Relaxed point defects in ZnIn2GeN4 (I-42m)

Each is one defect in a periodic cell, named by the atoms that it adds and removes. Nearby atoms may have rearranged, and its site needn't be the most stable one. Unless it was free, the lattice is the bulk crystal's, which may come from another functional.

One interstitial Li atom (Ge8In16LiN32Zn8), relaxed in r2SCAN with the lattice free:
65
Lattice="-9.566 0 0 4.783 4.7865 9.4574 0 19.1462 18.9149" pbc="T T T"
In -0.017 2.41 2.389
N -5.904 3.697 3.69
N -1.113 3.703 3.696
Zn -2.394 2.409 4.718
Zn 2.36 2.411 4.718
Ge -0.01 4.788 4.766
N -3.663 3.719 5.74
N 1.106 3.683 5.799
In -2.408 4.804 7.103
In 2.393 4.796 7.111
N -3.51 6.098 8.418
N 1.275 6.082 8.421
N -6.089 8.295 8.418
N -1.308 8.31 8.421
Zn -0.017 4.825 9.469
Zn -4.8 4.913 9.469
Ge -2.4 7.196 9.469
Ge 2.367 7.196 9.469
Zn -4.8 9.48 9.469
Zn -0.017 9.568 9.469
N -1.308 6.082 10.516
N 3.477 6.098 10.52
N -3.51 8.295 10.52
N 1.275 8.31 10.516
In -0.017 7.196 11.832
In -7.173 9.596 11.827
In -2.408 9.588 11.834
In -4.8 11.983 11.996
N 1.106 10.71 13.138
N -1.139 13.256 13.138
N -3.663 10.674 13.197
N -5.936 13.292 13.197
Ge -0.01 9.605 14.171
Zn -2.394 11.984 14.22
Zn 2.36 11.982 14.22
Ge -4.806 14.391 14.224
N -1.113 10.69 15.242
N 3.662 10.695 15.247
N -3.695 13.27 15.247
N 1.08 13.276 15.242
In -0.017 11.983 16.549
In 4.766 11.983 16.563
In -2.409 14.375 16.561
In 2.356 14.383 16.568
N -3.533 15.645 17.882
N 1.237 15.708 17.881
N -1.27 17.83 17.881
N -6.066 17.894 17.882
Ge -7.12 16.769 18.926
Ge -2.479 16.769 18.926
Li -0.017 16.769 18.926
N 3.5 15.645 19.97
N -1.27 15.708 19.972
N 1.237 17.83 19.972
N -3.533 17.894 19.97
In 4.766 16.769 21.293
In -2.409 19.164 21.292
In 2.356 19.156 21.284
N -3.695 20.269 22.605
N 1.08 20.263 22.61
Ge 4.76 19.148 23.629
N 3.63 20.247 24.655
N -1.139 20.283 24.714
In -4.8 21.556 25.856
In -0.017 21.556 26.017
